Relaxed structures from a DFT study of AlMe2(OiPr) adsorbed on Ge(100)-(2×1), with one H on each dimer atom

They can include metastable forms and reference structures, such as a clean host or a free molecule. Learned potentials proposed many of the starting structures, and made any amorphous part.

A slab (AlC5Ge56H37O), relaxed in r2SCAN+rVV10 with the first 32 atoms held:
100
Lattice="11.3135 0 0 0 11.3135 0 0 0 35" pbc="T T F"
H 3.677 0.849 5.007
H 9.331 0.846 5
H 4.808 1.98 5.007
H 10.467 1.982 5
H 0.846 3.674 5
H 6.505 3.677 5.007
H 1.982 4.811 5
H 7.637 4.808 5.007
H 3.674 6.503 5
H 9.334 6.505 5.007
H 4.811 7.639 5
H 10.465 7.637 5.007
H 0.849 9.334 5.007
H 6.503 9.331 5
H 1.98 10.465 5.007
H 7.639 10.467 5
Ge 2.828 0 5.937
Ge 8.485 0 5.937
Ge 0 2.828 5.937
Ge 5.657 2.828 5.937
Ge 2.828 5.657 5.937
Ge 8.485 5.657 5.937
Ge 0 8.485 5.937
Ge 5.657 8.485 5.937
Ge 1.414 1.414 7.352
Ge 7.071 1.414 7.352
Ge 4.243 4.243 7.352
Ge 9.899 4.243 7.352
Ge 1.414 7.071 7.352
Ge 7.071 7.071 7.352
Ge 4.243 9.899 7.352
Ge 9.899 9.899 7.352
Ge 11.29 0.021 8.756
Ge 8.506 2.805 8.757
Ge 2.807 2.85 8.759
Ge 0.021 5.635 8.758
Ge 5.635 5.679 8.757
Ge 2.852 8.463 8.757
Ge 8.463 8.508 8.759
Ge 5.68 11.291 8.759
Ge 4.245 1.414 10.086
Ge 7.071 4.243 10.082
Ge 9.898 7.072 10.084
Ge 1.412 9.897 10.079
Ge 9.896 1.41 10.252
Ge 1.414 4.243 10.253
Ge 4.246 7.072 10.252
Ge 7.072 9.901 10.258
Ge 5.66 2.831 11.449
Ge 8.482 5.658 11.443
Ge -0.001 8.486 11.444
Ge 2.825 11.311 11.44
Ge 11.308 2.825 11.706
Ge 2.83 5.661 11.708
Ge 5.664 8.481 11.715
Ge 8.49 11.308 11.723
Ge 1.485 1.326 12.992
Ge 7.006 1.51 13.012
Ge 4.328 4.172 12.999
Ge 9.816 4.323 12.993
Ge 7.157 6.986 13.011
Ge 1.336 7.154 12.996
Ge 9.987 9.809 13.014
Ge 4.148 9.963 12.996
Ge 5.091 0.557 14.198
Ge 3.33 2.322 14.245
Ge 10.794 6.176 14.25
Ge 7.956 3.38 14.272
Ge 6.182 5.133 14.274
Ge 9.031 7.935 14.265
Ge 2.289 9.014 14.269
Ge 0.533 10.784 14.27
H 8.44 11.053 15.328
H 5.821 8.554 15.607
H 5.402 0.21 15.69
H 2.971 2.67 15.697
H 8.349 3.026 15.713
H 5.801 5.506 15.714
H 11.172 5.794 15.691
H 8.67 8.281 15.715
H 2.667 8.63 15.706
H 0.17 11.172 15.71
C 8.327 11.155 16.413
H 8.528 0.887 16.662
C 5.832 8.786 16.679
H 5.988 2.423 16.901
H 9.128 10.557 16.861
H 4.807 8.694 17.047
Al 6.568 10.558 17.036
H 6.423 7.998 17.159
H 4.483 2.369 17.834
C 5.566 2.491 17.908
O 5.831 0.129 18.299
H 5.78 3.489 18.297
C 6.146 1.41 18.81
H 7.24 1.537 18.843
H 4.519 1.396 20.215
C 5.605 1.514 20.226
H 5.849 2.481 20.669
H 6.027 0.726 20.85

A slab (AlC5Ge56H37O), relaxed in r2SCAN+rVV10 with the first 32 atoms held:
100
Lattice="11.3135 0 0 0 11.3135 0 0 0 35" pbc="T T F"
H 3.677 0.849 5.007
H 9.331 0.846 5
H 4.808 1.98 5.007
H 10.467 1.982 5
H 0.846 3.674 5
H 6.505 3.677 5.007
H 1.982 4.811 5
H 7.637 4.808 5.007
H 3.674 6.503 5
H 9.334 6.505 5.007
H 4.811 7.639 5
H 10.465 7.637 5.007
H 0.849 9.334 5.007
H 6.503 9.331 5
H 1.98 10.465 5.007
H 7.639 10.467 5
Ge 2.828 0 5.937
Ge 8.485 0 5.937
Ge 0 2.828 5.937
Ge 5.657 2.828 5.937
Ge 2.828 5.657 5.937
Ge 8.485 5.657 5.937
Ge 0 8.485 5.937
Ge 5.657 8.485 5.937
Ge 1.414 1.414 7.352
Ge 7.071 1.414 7.352
Ge 4.243 4.243 7.352
Ge 9.899 4.243 7.352
Ge 1.414 7.071 7.352
Ge 7.071 7.071 7.352
Ge 4.243 9.899 7.352
Ge 9.899 9.899 7.352
Ge 11.292 0.021 8.758
Ge 8.506 2.808 8.758
Ge 2.806 2.851 8.758
Ge 0.021 5.635 8.757
Ge 5.634 5.681 8.758
Ge 2.852 8.463 8.757
Ge 8.462 8.507 8.759
Ge 5.678 11.291 8.757
Ge 4.241 1.412 10.083
Ge 7.069 4.244 10.084
Ge 9.901 7.072 10.084
Ge 1.418 9.899 10.082
Ge 9.898 1.415 10.252
Ge 1.413 4.245 10.252
Ge 4.244 7.073 10.256
Ge 7.067 9.899 10.255
Ge 5.655 2.827 11.444
Ge 8.486 5.657 11.444
Ge 0.008 8.483 11.443
Ge 2.831 11.31 11.447
Ge 8.483 0.001 11.709
Ge 0 2.829 11.71
Ge 2.823 5.664 11.713
Ge 5.651 8.491 11.722
Ge 1.496 1.333 12.995
Ge 6.984 1.492 13.001
Ge 4.305 4.154 12.995
Ge 9.819 4.326 13
Ge 7.167 7.005 13.004
Ge 1.335 7.157 13.014
Ge 9.985 9.82 12.987
Ge 4.157 9.986 13.02
Ge 6.201 5.107 14.208
Ge 5.125 0.536 14.271
Ge 3.355 2.291 14.262
Ge 7.966 3.344 14.261
Ge 10.783 6.186 14.259
Ge 9.038 7.963 14.26
Ge 2.285 9.029 14.273
Ge 0.522 10.791 14.253
H 5.821 8.448 15.348
H 5.5 0.183 15.716
H 2.969 2.656 15.703
H 8.319 2.989 15.713
H 5.771 5.455 15.671
H 11.13 5.8 15.704
H 8.693 8.358 15.7
H 2.637 8.67 15.724
H 0.136 11.171 15.693
H 3.317 6.209 15.979
C 5.835 8.482 16.443
H 8.519 5.809 16.649
H 6.595 9.22 16.717
H 4.866 8.88 16.757
H 2.959 4.711 16.858
C 2.858 5.799 16.885
H 1.796 6.053 16.87
Al 6.191 6.732 17.257
C 7.964 5.983 17.576
H 7.899 5.027 18.102
O 4.908 6.012 18.128
C 3.536 6.349 18.132
H 3.422 7.446 18.13
H 8.583 6.652 18.183
H 2.998 4.715 19.422
C 2.901 5.803 19.399
H 1.842 6.062 19.45
H 3.403 6.208 20.278

A slab (AlC5Ge56H37O), relaxed in r2SCAN+rVV10 with the first 32 atoms held:
100
Lattice="11.3135 0 0 0 11.3135 0 0 0 35" pbc="T T F"
H 3.677 0.849 5.007
H 9.331 0.846 5
H 4.808 1.98 5.007
H 10.467 1.982 5
H 0.846 3.674 5
H 6.505 3.677 5.007
H 1.982 4.811 5
H 7.637 4.808 5.007
H 3.674 6.503 5
H 9.334 6.505 5.007
H 4.811 7.639 5
H 10.465 7.637 5.007
H 0.849 9.334 5.007
H 6.503 9.331 5
H 1.98 10.465 5.007
H 7.639 10.467 5
Ge 2.828 0 5.937
Ge 8.485 0 5.937
Ge 0 2.828 5.937
Ge 5.657 2.828 5.937
Ge 2.828 5.657 5.937
Ge 8.485 5.657 5.937
Ge 0 8.485 5.937
Ge 5.657 8.485 5.937
Ge 1.414 1.414 7.352
Ge 7.071 1.414 7.352
Ge 4.243 4.243 7.352
Ge 9.899 4.243 7.352
Ge 1.414 7.071 7.352
Ge 7.071 7.071 7.352
Ge 4.243 9.899 7.352
Ge 9.899 9.899 7.352
Ge 11.29 0.021 8.759
Ge 8.507 2.805 8.759
Ge 2.806 2.85 8.756
Ge 0.022 5.635 8.757
Ge 5.636 5.678 8.759
Ge 2.85 8.463 8.759
Ge 8.464 8.508 8.758
Ge 5.681 11.291 8.756
Ge 4.247 1.417 10.078
Ge 7.072 4.241 10.085
Ge 9.899 7.07 10.082
Ge 1.411 9.898 10.086
Ge 9.897 1.41 10.257
Ge 1.412 4.242 10.25
Ge 4.245 7.071 10.254
Ge 7.075 9.903 10.254
Ge 2.836 0.001 11.436
Ge 5.657 2.828 11.447
Ge 8.489 5.655 11.444
Ge 11.308 8.484 11.45
Ge 8.479 0.005 11.727
Ge 11.307 2.831 11.71
Ge 2.829 5.652 11.707
Ge 5.665 8.488 11.708
Ge 1.51 1.349 12.987
Ge 6.982 1.506 13.018
Ge 4.321 4.16 13
Ge 9.815 4.324 13.009
Ge 7.157 6.99 12.996
Ge 1.331 7.142 12.995
Ge 9.963 9.803 13.018
Ge 4.174 9.988 12.993
Ge 2.327 8.992 14.242
Ge 0.569 10.758 14.193
Ge 5.122 0.532 14.273
Ge 3.361 2.3 14.269
Ge 7.942 3.38 14.268
Ge 6.178 5.138 14.253
Ge 10.794 6.175 14.27
Ge 9.021 7.927 14.277
H 8.61 0.402 15.259
H 5.482 0.144 15.713
H 2.967 2.68 15.705
H 8.312 3.037 15.717
H 5.8 5.521 15.694
H 11.176 5.802 15.711
H 8.637 8.266 15.725
H 2.68 8.639 15.694
H 0.288 11.14 15.681
H 11.179 2.827 15.991
C 8.675 0.153 16.324
H 8.456 10.401 16.423
H 7.863 0.699 16.816
C 11.102 2.469 17.025
Al 10.413 0.644 17.082
H 10.962 9.103 17.067
H 0.78 2.548 17.475
H 10.445 3.174 17.545
H 1.969 9.311 17.946
C 11.138 9.445 18.106
O 11.186 10.857 18.141
H 1.196 7.81 18.492
C 1.168 8.9 18.561
H 9.04 9.324 18.622
H 9.951 7.84 18.951
C 9.997 8.931 18.971
H 1.351 9.192 19.597
H 10.144 9.255 20.003

A slab (AlC5Ge56H37O), relaxed in r2SCAN+rVV10 with the first 32 atoms held:
100
Lattice="11.3135 0 0 0 11.3135 0 0 0 35" pbc="T T F"
H 3.677 0.849 5.007
H 9.331 0.846 5
H 4.808 1.98 5.007
H 10.467 1.982 5
H 0.846 3.674 5
H 6.505 3.677 5.007
H 1.982 4.811 5
H 7.637 4.808 5.007
H 3.674 6.503 5
H 9.334 6.505 5.007
H 4.811 7.639 5
H 10.465 7.637 5.007
H 0.849 9.334 5.007
H 6.503 9.331 5
H 1.98 10.465 5.007
H 7.639 10.467 5
Ge 2.828 0 5.937
Ge 8.485 0 5.937
Ge 0 2.828 5.937
Ge 5.657 2.828 5.937
Ge 2.828 5.657 5.937
Ge 8.485 5.657 5.937
Ge 0 8.485 5.937
Ge 5.657 8.485 5.937
Ge 1.414 1.414 7.352
Ge 7.071 1.414 7.352
Ge 4.243 4.243 7.352
Ge 9.899 4.243 7.352
Ge 1.414 7.071 7.352
Ge 7.071 7.071 7.352
Ge 4.243 9.899 7.352
Ge 9.899 9.899 7.352
Ge 11.309 0.014 8.755
Ge 8.492 2.812 8.758
Ge 2.802 2.855 8.764
Ge 0.026 5.63 8.757
Ge 5.642 5.661 8.756
Ge 2.845 8.478 8.758
Ge 8.463 8.508 8.758
Ge 5.68 11.29 8.757
Ge 4.245 1.412 10.083
Ge 7.047 4.219 10.121
Ge 9.901 7.069 10.075
Ge 1.438 9.923 10.121
Ge 9.915 1.424 10.211
Ge 4.233 7.055 10.212
Ge 1.411 4.246 10.266
Ge 7.069 9.901 10.254
Ge 8.483 5.655 11.438
Ge 0.001 8.487 11.437
Ge 2.843 0.056 11.505
Ge 5.601 2.814 11.504
Ge 8.522 0.015 11.669
Ge 11.304 2.809 11.704
Ge 2.847 5.666 11.704
Ge 5.641 8.448 11.67
Ge 1.506 1.396 13.048
Ge 7.061 1.531 12.982
Ge 4.26 4.15 13.048
Ge 9.82 4.326 12.987
Ge 7.147 6.985 12.986
Ge 1.331 7.15 12.987
Ge 9.985 9.823 12.986
Ge 4.126 9.909 12.983
Ge 10.786 6.184 14.249
Ge 9.019 7.95 14.236
Ge 5.855 11.116 14.203
Ge 7.957 3.403 14.279
Ge 6.158 5.142 14.251
Ge 2.252 9.013 14.28
Ge 0.514 10.812 14.251
Ge 2.99 2.666 14.523
H 6.921 10.051 14.529
H 1.974 3.682 15.119
H 8.351 3.009 15.713
H 5.828 5.554 15.696
H 11.157 5.813 15.695
H 8.647 8.323 15.685
H 2.645 8.618 15.713
H 0.102 11.142 15.696
O 5.354 0.306 15.952
H 6.129 8.96 16.296
H 8.009 10.83 16.304
Al 4.079 1.572 16.529
H 6.004 3.264 16.968
H 2.399 10.946 16.956
H 7.633 1.055 17.111
H 4.59 9.339 17.1
C 5.67 9.489 17.132
C 6.001 10.965 17.112
C 7.477 11.289 17.139
C 2.71 0.535 17.491
C 5.104 2.943 17.501
H 1.804 1.127 17.656
H 4.504 3.842 17.671
H 5.524 0.127 17.976
H 6.052 9.046 18.053
H 7.915 10.902 18.061
H 3.058 0.218 18.481
H 5.424 2.591 18.489

The free adsorbate (AlC5H13O), relaxed in r2SCAN+rVV10:
20
AlC5H13O
Al 0.313 -1.204 -0.772
C -0.593 -2.823 -1.342
H -0.637 -2.893 -2.433
H -1.616 -2.876 -0.965
H -0.066 -3.719 -1.003
C 2.153 -0.735 -1.207
H 2.214 0.239 -1.703
H 2.631 -1.465 -1.863
H 2.77 -0.655 -0.307
C -0.482 1.054 2.257
C -0.255 1.121 0.756
C -1.094 2.209 0.106
O -0.591 -0.129 0.182
H -0.228 2.002 2.734
H 0.13 0.268 2.702
H -1.53 0.829 2.461
H 0.809 1.343 0.571
H -0.912 2.244 -0.969
H -2.154 2.002 0.267
H -0.861 3.188 0.528
